Relaxed point defects in AlScCu2 (Fm-3m)

Each is one defect in a periodic cell, named by the atoms that it adds and removes. Nearby atoms may have rearranged, and its site needn't be the most stable one. Unless it was free, the lattice is the bulk crystal's, which may come from another functional.

One Sc vacancy (Al16Cu32Sc15), relaxed in r2SCAN:
63
Lattice="-6.159 6.159 -6.159 6.159 6.159 -6.159 6.159 -6.159 -6.159" pbc="T T T"
Cu 4.727 4.727 -16.787
Cu 4.66 4.66 -13.887
Cu 7.658 1.569 -13.817
Cu 7.592 4.469 -13.751
Cu 4.469 7.592 -13.751
Cu 1.569 7.659 -13.817
Al 3.08 3.08 -12.441
Al 0.12 0.121 -12.198
Sc 3.226 0.116 -12.203
Sc 6.044 2.934 -12.203
Sc 0.115 3.226 -12.203
Sc 2.933 6.045 -12.203
Al 6.039 6.04 -12.198
Cu 7.849 1.433 -10.886
Cu 1.433 7.85 -10.886
Cu 10.749 1.5 -10.819
Cu 1.499 10.75 -10.819
Cu 7.658 -1.499 -10.749
Cu 1.624 1.624 -10.694
Cu 4.535 4.536 -10.694
Cu -1.499 7.659 -10.749
Cu 4.052 2.108 -10.211
Cu 2.107 4.052 -10.211
Sc 6.044 0.116 -9.385
Sc 0.115 6.045 -9.385
Al 3.08 -0.122 -9.239
Al 9.239 0.001 -9.239
Al -0.123 3.08 -9.239
Al 6.282 3.08 -9.239
Al 3.08 6.283 -9.239
Al 0 9.239 -9.239
Sc 0.115 0.116 -9.093
Sc 6.044 6.045 -9.093
Cu 2.107 2.108 -8.267
Cu 4.052 4.052 -8.267
Cu 7.592 -1.432 -7.849
Cu 4.535 1.624 -7.783
Cu 1.624 4.536 -7.783
Cu -1.432 7.592 -7.849
Cu 4.66 -1.568 -7.658
Cu -1.569 4.66 -7.658
Cu 4.727 -4.468 -7.592
Cu -4.469 4.727 -7.592
Sc 2.933 0.116 -6.274
Al 6.039 0.121 -6.279
Sc 0.115 2.934 -6.274
Sc 6.044 3.226 -6.274
Al 0.12 6.04 -6.279
Sc 3.226 6.045 -6.274
Al 3.08 -3.079 -6.159
Al -3.079 3.08 -6.159
Al 3.08 3.08 -6.036
Cu 1.569 -1.499 -4.66
Cu 4.469 -1.432 -4.727
Cu -1.499 1.569 -4.66
Cu -1.432 4.469 -4.727
Cu 1.433 1.433 -4.469
Sc 3.08 -3.079 -3.08
Al 3.08 0.001 -3.08
Sc -3.079 3.08 -3.08
Al 0 3.08 -3.08
Sc 3.08 3.08 -3.08
Cu 1.499 1.5 -1.569

One Cu vacancy (Al16Cu31Sc16), relaxed in r2SCAN:
63
Lattice="-6.159 6.159 -6.159 6.159 6.159 -6.159 6.159 -6.159 -6.159" pbc="T T T"
Cu 4.635 4.635 -16.869
Sc 3.09 3.09 -15.385
Cu 4.717 4.717 -13.956
Cu 7.63 4.635 -13.873
Cu 4.635 7.63 -13.873
Al 3.145 3.145 -12.383
Al 6.173 0.001 -12.317
Sc 6.147 3.09 -12.329
Al 9.225 3.078 -12.317
Sc 3.09 6.147 -12.329
Al 0.001 6.173 -12.317
Al 3.078 9.225 -12.317
Sc 2.959 0.12 -12.198
Sc 0.12 2.959 -12.198
Cu 4.676 1.54 -10.778
Cu 7.699 1.54 -10.778
Cu 10.721 1.54 -10.778
Cu 1.54 4.676 -10.778
Cu 1.54 7.699 -10.778
Cu 1.54 10.721 -10.778
Cu 4.604 4.604 -10.71
Sc 0.12 0.12 -9.359
Sc 2.959 2.959 -9.359
Sc 3.09 -3.067 -9.228
Al 3.145 -0.065 -9.173
Sc 6.147 -0.011 -9.228
Al 9.225 0.001 -9.24
Sc -3.067 3.09 -9.228
Al -0.065 3.145 -9.173
Al 6.173 3.078 -9.24
Sc -0.011 6.147 -9.228
Sc 6.148 6.148 -9.226
Al 3.078 6.173 -9.24
Al 0.001 9.225 -9.24
Cu 4.521 4.521 -7.797
Cu 4.635 -4.551 -7.683
Cu 7.63 -1.555 -7.683
Cu 7.699 1.54 -7.699
Cu 4.604 1.608 -7.714
Cu -4.551 4.635 -7.683
Cu 1.608 4.604 -7.714
Cu -1.555 7.63 -7.683
Cu 1.54 7.699 -7.699
Cu 4.717 -1.638 -7.601
Cu 1.54 1.54 -7.642
Cu -1.638 4.717 -7.601
Sc 3.09 -0.011 -6.171
Sc -0.011 3.09 -6.171
Sc 6.148 3.092 -6.17
Sc 3.092 6.148 -6.17
Al 6.094 6.094 -6.224
Al 0.001 0.001 -6.145
Al 3.078 3.078 -6.145
Cu 4.635 -1.555 -4.688
Cu -1.555 4.635 -4.688
Cu 1.54 -1.54 -4.619
Cu -1.54 1.54 -4.619
Cu 1.54 1.54 -4.619
Cu 4.619 1.54 -4.619
Cu 1.54 4.619 -4.619
Al 3.078 0.001 -3.093
Al 0.001 3.078 -3.093
Cu 1.54 1.54 -1.597

One Al vacancy (Al15Cu32Sc16), relaxed in r2SCAN:
63
Lattice="-6.159 6.159 -6.159 6.159 6.159 -6.159 6.159 -6.159 -6.159" pbc="T T T"
Cu 4.609 4.609 -16.851
Al 6.154 3.074 -15.382
Al 3.074 6.154 -15.382
Cu 4.627 4.627 -13.872
Cu 7.687 4.624 -13.857
Cu 4.624 7.687 -13.857
Cu 7.719 1.519 -13.79
Cu 1.519 7.719 -13.79
Sc 3.024 0.022 -12.296
Sc 0.022 3.024 -12.296
Al 3.083 3.083 -12.333
Sc 6.167 3.064 -12.309
Sc 3.065 6.167 -12.309
Al 6.158 6.158 -12.334
Cu 0.084 0.084 -12.234
Cu 7.808 1.427 -10.891
Cu 1.427 7.808 -10.891
Cu 7.719 -1.472 -10.799
Cu 10.701 1.497 -10.821
Cu 4.547 1.561 -10.756
Cu 1.561 4.546 -10.756
Cu 4.628 4.628 -10.839
Cu -1.472 7.719 -10.799
Cu 1.497 10.7 -10.821
Cu 1.703 1.703 -10.615
Sc 0.022 0.022 -9.294
Sc 6.167 0.009 -9.253
Al 6.239 3.006 -9.312
Sc 9.242 3.056 -9.262
Sc 0.009 6.167 -9.253
Al 3.006 6.239 -9.312
Sc 3.056 9.242 -9.262
Al 6.154 -3.065 -9.243
Al 3.083 -0.015 -9.234
Al -0.015 3.083 -9.234
Al -3.065 6.154 -9.243
Sc 3.234 3.234 -9.084
Sc 6.022 6.022 -9.076
Cu 1.561 1.561 -7.771
Cu 4.609 -4.533 -7.708
Cu 4.627 -1.555 -7.691
Cu 7.687 -1.539 -7.694
Cu 4.628 1.478 -7.69
Cu -4.533 4.609 -7.708
Cu -1.554 4.627 -7.691
Cu 1.478 4.628 -7.69
Cu -1.539 7.687 -7.694
Sc 6.022 3.242 -6.296
Sc 3.242 6.022 -6.296
Al 3.074 -3.065 -6.164
Sc 3.065 0.009 -6.15
Al 6.158 -0.017 -6.16
Al -3.065 3.074 -6.164
Sc 0.009 3.064 -6.15
Al -0.017 6.158 -6.16
Al 3.006 3.006 -6.079
Cu 1.519 -1.472 -4.599
Cu 4.624 -1.539 -4.631
Cu -1.472 1.519 -4.599
Cu -1.539 4.624 -4.631
Cu 1.427 1.427 -4.51
Sc 3.056 3.056 -3.076
Cu 1.497 1.497 -1.617
